Relaxed point defects in SiC (P63mc)

Each is one defect in a periodic cell, named by the atoms that it adds and removes. Nearby atoms may have rearranged, and its site needn't be the most stable one. Unless it was free, the lattice is the bulk crystal's, which may come from another functional.

One interstitial Mg atom (C72MgSi72, charge +1, atomic moments summing to 0.2 μB), loosely relaxed in r2SCAN:
145
Lattice="9.237 0 0 4.6185 7.9995 0 0 0 20.1367" pbc="T T T"
Si 9.24 5.318 0
C 4.624 2.657 1.843
C 1.546 2.659 1.89
C 7.702 2.66 1.888
C 3.084 5.323 1.889
C 6.166 5.323 1.887
C 9.243 5.324 1.894
C 4.625 7.993 1.886
C 7.705 7.989 1.89
C 10.781 7.99 1.89
Si 3.099 1.78 2.455
Si 6.155 1.783 2.46
Si 9.244 1.771 2.49
Si 4.631 4.424 2.46
Si 7.708 4.44 2.506
Si 10.781 4.44 2.503
Si 6.163 7.107 2.489
Si 9.245 7.102 2.503
Si 12.332 7.11 2.493
C 3.156 1.819 4.354
C 6.103 1.823 4.354
C 9.251 1.771 4.418
C 4.633 4.373 4.355
C 7.708 4.448 4.41
C 10.793 4.449 4.408
C 6.163 7.121 4.417
C 9.251 7.118 4.408
C 12.339 7.121 4.418
Si 1.695 0.979 4.907
Si 7.567 0.981 4.902
Si 4.633 6.067 4.906
Si 4.636 0.894 5.032
Si 3.092 3.57 5.032
Si 6.177 3.568 5.029
Si 9.255 3.576 5.039
Si 7.723 6.228 5.04
Si 10.788 6.23 5.043
Mg 0.016 0.018 6.017
C 1.578 0.925 6.932
C 4.637 0.913 6.929
C 7.694 0.929 6.932
C 3.099 3.579 6.93
C 6.176 3.58 6.927
C 9.256 3.601 6.94
C 4.639 6.218 6.936
C 7.734 6.235 6.941
C 10.779 6.236 6.943
Si 3.111 1.806 7.577
Si 6.156 1.806 7.576
Si 9.252 1.888 7.636
Si 4.634 4.443 7.577
Si 7.711 4.462 7.576
Si 10.796 4.462 7.576
Si 6.251 7.083 7.639
Si 9.254 7.132 7.577
Si 12.257 7.086 7.64
C 3.092 1.786 9.456
C 6.17 1.787 9.454
C 9.25 1.792 9.48
C 4.632 4.452 9.455
C 7.709 4.451 9.456
C 10.791 4.451 9.457
C 6.176 7.116 9.482
C 9.25 7.121 9.457
C 12.325 7.117 9.482
Si 0.011 0.006 10.1
Si 3.099 0.009 10.103
Si 6.159 0.01 10.102
Si 1.558 2.677 10.103
Si 4.628 2.671 10.095
Si 7.699 2.678 10.102
Si 3.089 5.328 10.102
Si 6.169 5.327 10.102
Si 9.247 5.338 10.091
C 3.087 -0.001 11.975
C 6.163 0 11.974
C 1.548 2.665 11.975
C 4.625 2.664 11.971
C 7.702 2.665 11.974
C 3.086 5.329 11.974
C 6.164 5.329 11.974
C 9.244 5.331 11.969
C 4.625 7.998 11.971
Si 1.544 0.883 12.603
Si 4.622 0.884 12.605
Si 7.701 0.883 12.603
Si 3.084 3.549 12.605
Si 6.16 3.549 12.605
Si 9.241 3.55 12.601
Si 4.622 6.215 12.603
Si 7.702 6.215 12.601
Si 10.779 6.216 12.601
C 1.539 0.874 14.479
C 4.618 0.875 14.481
C 7.697 0.875 14.479
C 3.079 3.541 14.481
C 6.157 3.541 14.481
C 9.236 3.541 14.478
C 4.618 6.208 14.479
C 7.697 6.207 14.477
C 10.776 6.208 14.478
Si 3.075 1.76 15.113
Si 6.155 1.76 15.113
Si 9.234 1.761 15.112
Si 4.615 4.428 15.113
Si 7.695 4.428 15.111
Si 10.772 4.428 15.111
Si 6.155 7.093 15.112
Si 9.233 7.093 15.111
Si 12.313 7.094 15.112
C 3.072 1.755 17
C 6.152 1.756 17
C 9.23 1.756 17
C 4.612 4.422 16.999
C 7.692 4.423 16.997
C 10.769 4.422 16.997
C 6.151 7.088 17
C 9.231 7.087 16.997
C 12.309 7.088 17
Si 1.536 0.868 17.624
Si 4.616 0.866 17.62
Si 7.694 0.868 17.625
Si 3.073 3.537 17.62
Si 6.156 3.536 17.621
Si 9.233 3.536 17.623
Si 4.614 6.201 17.625
Si 7.694 6.201 17.623
Si 10.773 6.201 17.624
C 1.539 0.87 19.511
C 4.618 0.866 19.504
C 7.695 0.869 19.512
C 3.075 3.538 19.503
C 6.159 3.537 19.504
C 9.236 3.538 19.51
C 4.617 6.201 19.512
C 7.698 6.202 19.509
C 10.774 6.202 19.509
Si 4.618 2.649 20.103
Si 1.541 2.653 20.13
Si 7.702 2.653 20.128
Si 3.076 5.317 20.127
Si 6.163 5.318 20.127
Si 4.621 7.984 20.127
Si 7.701 7.981 20.129
Si 10.776 7.98 20.128

One interstitial Mg atom (C152MgSi152), relaxed in r2SCAN:
305
Lattice="10.7765 7.9995 0 -1.5395 13.3324 0 3.079 0 20.1367" pbc="T T T"
Si 6.151 5.331 0.002
Si -0.015 5.354 -0.001
Si 3.084 5.355 0.001
Si 1.534 7.994 0.002
Si 4.612 7.996 0.002
Si 7.663 7.992 0
Si 3.089 10.64 0.002
Si 6.149 10.662 0.001
Si 4.638 13.323 0.002
Si 7.692 13.33 0
Si 3.085 16.003 -0.002
Si 6.152 15.991 0.001
Si 9.226 15.993 0
Si 7.672 18.639 0
Mg -0.003 14.218 1.257
C 1.537 2.719 1.911
C -0.008 5.334 1.887
C 3.083 5.336 1.889
C 6.161 5.337 1.888
C 1.538 7.986 1.89
C 4.616 7.997 1.889
C 7.687 7.999 1.887
C 10.726 7.966 1.909
C -0.005 10.614 1.889
C 3.076 10.654 1.89
C 6.146 10.664 1.888
C 9.196 10.684 1.886
C 1.583 13.3 1.912
C 4.623 13.331 1.89
C 7.69 13.333 1.887
C 3.116 16.018 1.889
C 6.161 15.995 1.888
C 9.229 15.986 1.888
C 7.69 18.653 1.888
Si 1.539 4.488 2.533
Si 4.631 4.464 2.522
Si -0.004 7.11 2.518
Si 3.082 7.111 2.519
Si 6.152 7.109 2.519
Si 9.195 7.083 2.532
Si 1.551 9.75 2.523
Si 4.618 9.768 2.52
Si 7.669 9.773 2.521
Si 3.117 12.416 2.536
Si 6.161 12.438 2.52
Si 9.223 12.462 2.521
Si 4.643 15.104 2.524
Si 7.694 15.104 2.518
Si 9.219 17.748 2.522
Si 6.153 17.768 2.52
Si 10.653 9.846 2.618
Si -0.001 12.295 2.62
Si 1.662 15.179 2.621
C 1.544 4.443 4.415
C 4.625 4.443 4.409
C 0.002 7.103 4.406
C 3.084 7.105 4.406
C 6.162 7.107 4.406
C 9.238 7.102 4.414
C 1.543 9.766 4.409
C 4.621 9.771 4.407
C 7.699 9.771 4.407
C 10.769 9.778 4.45
C 3.086 12.435 4.418
C 6.162 12.437 4.407
C 9.239 12.44 4.407
C 4.626 15.104 4.41
C 7.7 15.104 4.406
C 6.161 17.77 4.407
C 9.238 17.767 4.408
C 0.004 12.423 4.452
C 1.557 15.112 4.453
Si 1.545 6.224 5.043
Si 4.626 6.221 5.04
Si 7.695 6.212 5.042
Si 0.003 8.877 5.041
Si 3.086 8.879 5.04
Si 6.16 8.883 5.04
Si 4.63 11.544 5.044
Si 7.701 11.55 5.04
Si 6.167 14.213 5.041
Si 9.239 14.218 5.039
Si 4.626 16.883 5.041
Si 7.699 16.878 5.04
Si 1.546 0.883 5.053
Si 3.089 3.571 5.06
Si 9.223 8.876 5.058
Si 1.559 11.533 5.06
Si 10.778 11.569 5.059
Si 3.104 14.208 5.061
Si 9.227 19.534 5.059
C 1.551 0.877 6.936
C 3.09 3.55 6.943
C 1.549 6.213 6.933
C 4.628 6.214 6.932
C 7.705 6.212 6.933
C 3.089 8.878 6.932
C 6.167 8.88 6.932
C 9.243 8.876 6.941
C 1.553 11.541 6.943
C 4.63 11.544 6.936
C 7.708 11.546 6.933
C 10.788 11.548 6.942
C 3.093 14.209 6.944
C 6.169 14.212 6.933
C 9.247 14.211 6.931
C 4.628 16.879 6.934
C 7.706 16.877 6.932
C 10.786 16.876 6.933
C 9.243 19.541 6.942
Si 3.09 1.77 7.564
Si 1.548 4.439 7.567
Si 4.63 4.439 7.562
Si 3.088 7.102 7.559
Si 6.165 7.104 7.558
Si 9.241 7.099 7.565
Si 1.548 9.762 7.563
Si 4.626 9.767 7.559
Si 7.702 9.769 7.561
Si 10.783 9.768 7.563
Si 0.008 12.431 7.564
Si 3.091 12.432 7.567
Si 6.167 12.435 7.559
Si 9.244 12.436 7.562
Si 4.631 15.103 7.562
Si 7.707 15.1 7.558
Si 10.784 15.1 7.559
Si 6.167 17.768 7.558
Si 9.244 17.762 7.562
C 3.083 1.77 9.447
C 1.544 4.438 9.449
C 4.624 4.438 9.447
C 3.083 7.104 9.445
C 6.161 7.104 9.443
C 9.238 7.102 9.447
C 1.542 9.768 9.447
C 4.622 9.77 9.444
C 7.7 9.77 9.445
C 10.78 9.769 9.446
C 3.083 12.435 9.449
C 6.162 12.436 9.444
C 9.24 12.436 9.446
C 4.623 15.103 9.447
C 7.7 15.102 9.443
C 10.779 15.102 9.444
C 6.16 17.769 9.444
C 9.238 17.767 9.446
C 10.779 20.434 9.447
Si 1.542 2.659 10.072
Si 4.623 2.661 10.072
Si 3.083 5.327 10.072
Si 6.162 5.327 10.072
Si 1.542 7.99 10.071
Si 4.621 7.992 10.071
Si 7.699 7.992 10.071
Si 10.777 7.99 10.072
Si 3.082 10.656 10.072
Si 6.16 10.659 10.071
Si 9.239 10.658 10.071
Si 1.542 13.324 10.072
Si 4.622 13.325 10.072
Si 7.7 13.325 10.072
Si 10.779 13.325 10.072
Si 6.162 15.992 10.071
Si 9.238 15.989 10.071
Si 7.699 18.656 10.072
Si 10.778 18.654 10.071
C 1.539 2.66 11.957
C 4.619 2.661 11.958
C 3.079 5.328 11.958
C 6.158 5.328 11.958
C 1.539 7.993 11.957
C 4.618 7.994 11.957
C 7.696 7.994 11.956
C 10.775 7.992 11.957
C 3.078 10.66 11.958
C 6.157 10.66 11.957
C 9.236 10.659 11.957
C 1.539 13.326 11.958
C 4.618 13.326 11.958
C 7.697 13.325 11.958
C 10.776 13.326 11.957
C 6.157 15.992 11.958
C 9.235 15.991 11.957
C 7.696 18.658 11.957
C 10.775 18.658 11.957
Si 3.078 3.55 12.58
Si 6.158 3.55 12.581
Si 1.538 6.216 12.581
Si 4.618 6.217 12.581
Si 7.696 6.216 12.582
Si 3.077 8.881 12.58
Si 6.157 8.882 12.581
Si 9.234 8.881 12.581
Si 12.313 8.881 12.58
Si 1.537 11.547 12.58
Si 4.618 11.547 12.58
Si 7.697 11.547 12.581
Si 10.775 11.548 12.58
Si 3.078 14.215 12.579
Si 6.158 14.215 12.581
Si 9.236 14.214 12.581
Si 7.696 16.881 12.581
Si 10.774 16.879 12.581
Si 9.234 19.546 12.581
C 3.073 3.553 14.467
C 6.154 3.553 14.468
C 1.534 6.218 14.467
C 4.614 6.218 14.468
C 7.693 6.219 14.468
C 3.073 8.882 14.467
C 6.153 8.883 14.468
C 9.23 8.883 14.468
C 12.308 8.883 14.467
C 1.533 11.548 14.467
C 4.613 11.549 14.468
C 7.691 11.55 14.468
C 10.77 11.551 14.466
C 3.073 14.217 14.468
C 6.154 14.217 14.469
C 9.232 14.215 14.468
C 7.694 16.884 14.467
C 10.771 16.882 14.467
C 9.231 19.549 14.468
Si 3.068 1.776 15.09
Si 4.612 4.443 15.095
Si 7.695 4.443 15.095
Si 3.072 7.105 15.099
Si 6.152 7.106 15.1
Si 9.231 7.107 15.099
Si 1.532 9.768 15.095
Si 4.612 9.768 15.095
Si 7.689 9.773 15.1
Si 10.765 9.774 15.094
Si 3.072 12.436 15.09
Si 6.152 12.438 15.096
Si 9.229 12.439 15.099
Si 12.305 12.442 15.094
Si 4.615 15.108 15.091
Si 7.695 15.107 15.095
Si 10.769 15.105 15.098
Si 9.231 17.772 15.099
Si 10.768 20.437 15.095
C 3.06 1.779 16.984
C 4.607 4.445 16.99
C 7.693 4.447 16.987
C 3.067 7.107 16.993
C 6.147 7.108 16.993
C 9.226 7.11 16.992
C 1.527 9.766 16.986
C 4.606 9.767 16.987
C 7.683 9.775 16.993
C 10.755 9.779 16.985
C 3.066 12.434 16.986
C 6.146 12.441 16.99
C 9.222 12.441 16.992
C 12.296 12.445 16.985
C 4.611 15.112 16.987
C 7.692 15.112 16.986
C 10.763 15.106 16.991
C 9.227 17.774 16.993
C 10.763 20.44 16.989
Si 3.057 3.564 17.594
Si 6.157 3.564 17.596
Si 4.608 6.223 17.619
Si 7.689 6.224 17.619
Si 10.763 6.218 17.619
Si 3.068 8.881 17.619
Si 6.148 8.883 17.62
Si 9.221 8.886 17.619
Si 12.29 8.89 17.594
Si 1.524 11.537 17.595
Si 4.61 11.538 17.596
Si 7.687 11.551 17.619
Si 10.761 11.554 17.617
Si 3.066 14.219 17.57
Si 6.16 14.223 17.596
Si 9.228 14.218 17.618
Si 12.303 14.221 17.617
Si 7.69 16.888 17.619
Si 10.764 16.881 17.618
C 3.068 14.217 19.447
C 3.043 3.581 19.484
C 6.179 3.582 19.486
C 4.612 6.219 19.507
C 7.697 6.225 19.507
C 10.767 6.217 19.507
C 3.069 8.878 19.507
C 6.151 8.877 19.508
C 9.22 8.888 19.506
C 12.268 8.893 19.484
C 4.62 11.51 19.487
C 7.689 11.55 19.507
C 10.765 11.552 19.505
C 6.188 14.227 19.487
C 9.236 14.218 19.505
C 12.303 14.221 19.504
C 7.692 16.886 19.507
C 10.764 16.875 19.506
C 12.296 19.509 19.485
Si 4.612 2.81 20.036
Si 13.721 7.921 20.036
Si 4.736 13.255 20.037
Si 3.07 10.644 20.134
Si 12.296 10.668 20.13

One interstitial N atom (C72NSi72, charge -3), relaxed in r2SCAN:
145
Lattice="9.237 0 0 4.6185 7.9995 0 0 0 20.1367" pbc="T T T"
Si 6.15 0.001 0.021
Si 4.611 2.66 0.029
Si 7.693 2.659 0.029
Si 3.078 5.322 0.021
Si 6.152 5.329 0.03
Si 9.224 5.323 0.02
C 10.773 2.803 1.771
C 7.815 7.926 1.772
C 13.734 7.928 1.779
C 4.605 2.657 1.902
C 7.711 2.653 1.901
C 3.077 5.327 1.9
C 9.231 5.328 1.902
C 6.154 5.351 1.901
C 10.772 7.998 1.9
Si 2.974 1.716 2.549
Si 6.159 1.785 2.518
Si 4.626 4.441 2.519
Si 7.69 4.439 2.517
Si 10.777 4.45 2.496
Si 9.243 7.107 2.496
Si 12.306 7.104 2.498
Si 9.346 1.713 2.553
Si 6.157 7.236 2.555
N 1.541 0.888 3.141
C 6.16 1.775 4.417
C 4.617 4.448 4.417
C 7.704 4.448 4.416
C 10.778 4.439 4.414
C 9.234 7.114 4.415
C 12.317 7.112 4.416
C 3.191 1.842 4.523
C 9.122 1.843 4.529
C 6.158 6.976 4.533
Si 1.541 0.89 4.884
Si 6.163 3.559 5.027
Si 10.779 6.224 5.022
Si 4.637 0.906 5.05
Si 7.685 0.906 5.053
Si 3.103 3.564 5.05
Si 9.22 3.562 5.052
Si 4.627 6.204 5.054
Si 7.695 6.205 5.052
C 1.549 0.897 6.929
C 6.165 3.562 6.947
C 10.783 6.227 6.943
C 4.638 0.884 6.965
C 7.694 0.883 6.966
C 3.083 3.578 6.965
C 9.247 3.577 6.964
C 4.61 6.225 6.966
C 7.72 6.223 6.965
Si 3.072 1.775 7.527
Si 9.255 1.773 7.525
Si 6.162 7.131 7.525
Si 6.163 1.776 7.56
Si 4.619 4.451 7.56
Si 7.706 4.45 7.559
Si 10.781 4.454 7.559
Si 9.247 7.111 7.559
Si 12.314 7.111 7.56
C 3.083 1.78 9.448
C 9.237 1.78 9.447
C 6.16 7.111 9.447
C 6.16 1.782 9.463
C 4.622 4.445 9.462
C 7.698 4.445 9.462
C 10.778 4.449 9.462
C 9.242 7.11 9.462
C 12.314 7.11 9.463
Si 0.001 0 10.061
Si 3.076 0.001 10.061
Si 6.157 0 10.073
Si 1.538 2.663 10.06
Si 4.615 2.664 10.068
Si 7.7 2.664 10.068
Si 3.079 5.331 10.073
Si 6.157 5.336 10.068
Si 9.235 5.332 10.073
C 4.613 2.662 11.963
C 7.695 2.662 11.963
C 10.772 2.662 11.959
C 6.154 5.331 11.963
C 9.232 5.329 11.966
C 12.312 5.329 11.967
C 7.693 7.996 11.959
C 10.772 7.996 11.967
C 13.851 7.996 11.959
Si 1.532 0.882 12.582
Si 4.61 0.882 12.585
Si 7.692 0.882 12.585
Si 3.071 3.548 12.585
Si 6.151 3.549 12.581
Si 9.231 3.548 12.585
Si 4.612 6.217 12.586
Si 7.69 6.217 12.585
Si 10.769 6.215 12.588
C 1.53 0.88 14.466
C 4.608 0.879 14.467
C 7.689 0.879 14.468
C 3.068 3.546 14.467
C 6.148 3.546 14.459
C 9.228 3.546 14.467
C 4.609 6.214 14.468
C 7.688 6.214 14.467
C 10.767 6.213 14.47
Si 3.066 1.766 15.107
Si 6.146 1.769 15.102
Si 9.225 1.766 15.108
Si 4.609 4.431 15.102
Si 7.683 4.432 15.102
Si 10.765 4.433 15.11
Si 6.146 7.1 15.108
Si 9.226 7.1 15.111
Si 12.303 7.099 15.111
C 3.063 1.763 16.984
C 6.142 1.768 16.974
C 9.221 1.763 16.985
C 4.607 4.427 16.975
C 7.678 4.428 16.975
C 10.761 4.431 16.991
C 6.143 7.096 16.985
C 9.222 7.096 16.991
C 12.3 7.096 16.991
Si 1.527 0.877 17.636
Si 4.612 0.885 17.625
Si 7.679 0.885 17.626
Si 3.076 3.545 17.625
Si 6.146 3.544 17.637
Si 9.216 3.546 17.626
Si 4.609 6.201 17.626
Si 7.683 6.202 17.626
Si 10.764 6.21 17.641
C 1.529 0.879 19.496
C 4.621 0.891 19.48
C 7.676 0.89 19.481
C 6.149 3.547 19.505
C 3.085 3.551 19.48
C 9.214 3.552 19.481
C 4.612 6.198 19.481
C 7.686 6.198 19.481
C 10.767 6.213 19.515
Si 10.771 2.689 20.12
Si 7.717 7.98 20.12
Si 13.823 7.978 20.121

One interstitial N atom (C72NSi72, charge -1), loosely relaxed in r2SCAN:
145
Lattice="9.237 0 0 4.6185 7.9995 0 0 0 20.1367" pbc="T T T"
Si 0.004 0.005 0.001
Si 1.546 2.673 0.004
Si 4.63 2.679 0
Si 7.705 2.675 -0.001
Si 9.242 5.343 0.001
Si 12.318 5.34 0.004
C 3.127 0.033 1.844
C 0.013 0.002 1.888
C 6.186 0.023 1.873
C 1.553 2.674 1.887
C 4.643 2.692 1.882
C 7.716 2.68 1.881
C 6.166 5.348 1.879
C 9.248 5.348 1.886
C 12.32 5.342 1.888
Si 3.109 1.804 2.518
Si 6.181 1.799 2.522
Si 9.255 1.783 2.52
Si 4.627 4.472 2.526
Si 7.707 4.461 2.513
Si 10.784 4.453 2.525
Si 6.218 7.148 2.469
Si 9.272 7.138 2.501
Si 12.328 7.115 2.523
C 6.546 7.311 4.253
C 6.193 1.809 4.411
C 9.26 1.771 4.394
C 3.136 1.855 4.391
C 4.6 4.451 4.407
C 7.706 4.462 4.395
C 10.773 4.45 4.413
C 9.327 7.15 4.371
C 12.255 7.105 4.396
Si 4.647 0.926 5.029
Si 7.727 0.875 5.047
Si 1.608 0.951 5.024
Si 3.084 3.559 5.044
Si 6.159 3.598 5.05
Si 9.237 3.552 5.035
Si 10.759 6.238 5.036
Si 7.843 6.253 4.988
Si 4.311 6.084 5.221
N 5.627 7.046 5.315
C 4.619 0.906 6.931
C 7.698 0.879 6.945
C 1.563 0.965 6.923
C 3.057 3.547 6.94
C 6.135 3.579 6.945
C 9.216 3.562 6.925
C 7.713 6.232 6.876
C 10.726 6.232 6.935
C 4.414 6.124 7.093
Si 6.056 7.095 7.241
Si 9.245 1.782 7.545
Si 7.682 4.473 7.536
Si 3.07 1.785 7.569
Si 6.154 1.788 7.554
Si 4.564 4.402 7.627
Si 10.753 4.448 7.551
Si 9.198 7.123 7.551
Si 12.23 7.107 7.625
C 9.224 1.784 9.438
C 10.758 4.45 9.444
C 7.682 4.457 9.431
C 6.124 7.109 9.361
C 9.212 7.122 9.444
C 3.07 1.782 9.457
C 6.142 1.784 9.451
C 4.596 4.42 9.496
C 12.265 7.126 9.495
Si 6.134 5.357 10.038
Si 7.643 7.985 10.032
Si 13.848 7.991 10.038
Si 6.121 0.01 10.089
Si 4.6 2.656 10.096
Si 7.684 2.675 10.056
Si 10.761 2.667 10.063
Si 9.214 5.341 10.059
Si 12.292 5.334 10.082
C 9.22 0.002 11.948
C 6.141 5.339 11.948
C 7.672 7.999 11.946
C 6.129 0.007 11.975
C 4.602 2.661 11.979
C 7.682 2.672 11.952
C 10.76 2.669 11.958
C 9.219 5.338 11.956
C 12.295 5.334 11.972
Si 1.518 0.886 12.573
Si 4.588 0.884 12.588
Si 7.679 0.889 12.572
Si 3.059 3.554 12.586
Si 6.14 3.56 12.575
Si 9.219 3.557 12.576
Si 4.602 6.224 12.575
Si 7.674 6.224 12.573
Si 10.754 6.224 12.585
C 1.524 0.889 14.468
C 4.598 0.887 14.476
C 7.684 0.89 14.465
C 3.063 3.555 14.475
C 6.144 3.558 14.467
C 9.223 3.557 14.468
C 4.603 6.222 14.469
C 7.682 6.222 14.468
C 10.759 6.222 14.475
Si 3.06 1.776 15.102
Si 6.142 1.777 15.093
Si 9.221 1.777 15.096
Si 4.603 4.443 15.099
Si 7.682 4.444 15.097
Si 10.76 4.443 15.102
Si 6.142 7.109 15.098
Si 9.219 7.109 15.102
Si 12.299 7.11 15.098
C 3.066 1.776 16.995
C 6.149 1.777 16.986
C 9.226 1.777 16.991
C 4.607 4.442 16.993
C 7.687 4.443 16.991
C 10.765 4.443 16.996
C 6.145 7.108 16.993
C 9.225 7.109 16.995
C 12.303 7.109 16.992
Si 1.53 0.89 17.62
Si 4.615 0.894 17.612
Si 7.692 0.891 17.616
Si 3.071 3.556 17.622
Si 6.152 3.556 17.616
Si 9.229 3.557 17.62
Si 4.609 6.222 17.62
Si 7.689 6.222 17.619
Si 10.768 6.223 17.621
C 1.542 0.893 19.505
C 4.631 0.902 19.49
C 7.704 0.897 19.499
C 3.082 3.56 19.507
C 6.164 3.562 19.499
C 9.241 3.562 19.506
C 4.617 6.225 19.505
C 7.7 6.229 19.503
C 10.778 6.23 19.507
Si 3.101 0.018 20.119
Si 6.169 0.015 20.132
Si 6.162 5.34 20.133

One interstitial N atom (C72NSi72, charge +3), loosely relaxed in r2SCAN:
145
Lattice="9.237 0 0 4.6185 7.9995 0 0 0 20.1367" pbc="T T T"
C 1.546 2.647 1.88
C 7.702 2.647 1.88
C 4.623 2.652 1.872
C 3.084 5.312 1.878
C 6.163 5.309 1.878
C 9.242 5.316 1.883
C 4.624 7.978 1.88
C 7.703 7.981 1.878
C 10.78 7.982 1.878
Si 3.09 1.76 2.489
Si 6.159 1.761 2.49
Si 9.244 1.757 2.49
Si 4.624 4.424 2.499
Si 7.705 4.424 2.498
Si 10.783 4.425 2.497
Si 6.167 7.085 2.489
Si 9.243 7.094 2.502
Si 12.32 7.086 2.489
C 9.249 1.746 4.399
C 3.101 1.762 4.381
C 6.159 1.762 4.379
C 4.629 4.422 4.393
C 7.71 4.419 4.393
C 10.786 4.421 4.393
C 6.174 7.074 4.379
C 9.249 7.094 4.396
C 12.322 7.077 4.379
Si 1.584 0.848 4.955
Si 4.633 0.872 5.016
Si 7.681 0.851 4.959
Si 3.092 3.537 5.011
Si 6.17 3.536 5.01
Si 9.252 3.541 4.995
Si 4.63 6.198 5.002
Si 7.72 6.196 5.008
Si 10.783 6.198 5.01
C 1.607 0.83 6.854
C 7.673 0.838 6.859
C 4.636 0.881 6.929
C 3.095 3.541 6.919
C 6.175 3.54 6.917
C 9.255 3.501 6.934
C 4.634 6.203 6.911
C 7.729 6.188 6.912
C 10.779 6.192 6.914
Si 9.261 1.671 7.213
Si 3.093 1.77 7.527
Si 6.172 1.771 7.529
Si 4.632 4.425 7.532
Si 7.707 4.415 7.526
Si 10.794 4.419 7.529
Si 6.188 7.06 7.505
Si 9.251 7.098 7.537
Si 12.314 7.065 7.509
N 9.25 1.235 8.992
C 3.058 1.786 9.44
C 6.186 1.784 9.443
C 4.624 4.436 9.435
C 7.706 4.484 9.43
C 10.79 4.499 9.431
C 6.194 7.071 9.412
C 9.242 7.132 9.434
C 12.291 7.072 9.415
C 9.234 2.232 9.774
Si 3.082 0.001 10.077
Si 4.618 2.663 10.076
Si 3.091 5.328 10.078
Si 6.148 5.321 10.08
Si 9.243 5.372 10.083
Si 4.613 7.748 10.059
Si 10.778 7.998 10.078
Si 1.722 2.842 10.198
Si 7.51 2.822 10.218
C 9.233 0.035 11.901
C 3.075 0.004 11.951
C 6.158 0.003 11.952
C 4.615 2.671 11.963
C 7.67 2.7 12.035
C 10.792 2.697 12.022
C 6.15 5.34 11.957
C 9.235 5.342 11.957
C 12.318 5.341 11.958
Si 1.549 0.893 12.589
Si 4.613 0.886 12.593
Si 7.677 0.891 12.594
Si 3.103 3.58 12.639
Si 6.116 3.582 12.642
Si 9.231 3.589 12.633
Si 4.613 6.23 12.597
Si 7.693 6.229 12.597
Si 10.772 6.229 12.598
C 1.528 0.886 14.461
C 4.61 0.884 14.466
C 7.692 0.886 14.464
C 3.078 3.559 14.494
C 6.142 3.559 14.496
C 9.228 3.559 14.491
C 4.61 6.229 14.466
C 7.687 6.219 14.469
C 10.771 6.219 14.471
Si 3.071 1.77 15.109
Si 6.146 1.769 15.11
Si 9.228 1.773 15.109
Si 7.687 4.446 15.123
Si 10.767 4.446 15.122
Si 4.608 4.453 15.129
Si 6.151 7.111 15.111
Si 9.227 7.106 15.108
Si 12.304 7.111 15.111
C 3.064 1.761 16.99
C 6.144 1.76 16.991
C 9.222 1.761 16.991
C 4.603 4.434 17.002
C 7.683 4.429 17
C 10.762 4.43 17
C 6.143 7.096 16.993
C 9.223 7.094 16.99
C 12.301 7.095 16.993
Si 1.524 0.872 17.623
Si 4.603 0.87 17.62
Si 7.683 0.872 17.623
Si 3.061 3.536 17.625
Si 6.144 3.536 17.624
Si 9.223 3.537 17.625
Si 4.603 6.208 17.628
Si 7.683 6.205 17.624
Si 10.761 6.205 17.626
C 1.536 0.872 19.502
C 4.615 0.873 19.5
C 7.694 0.872 19.502
C 3.076 3.54 19.502
C 6.156 3.538 19.502
C 9.234 3.54 19.504
C 4.615 6.207 19.506
C 7.694 6.206 19.502
C 10.773 6.207 19.504
Si 1.533 2.647 20.13
Si 4.613 2.647 20.127
Si 7.694 2.647 20.13
Si 3.073 5.313 20.131
Si 6.154 5.312 20.131
Si 9.231 5.314 20.134
Si 4.614 7.982 20.131
Si 7.693 7.981 20.13
Si 10.771 7.981 20.131
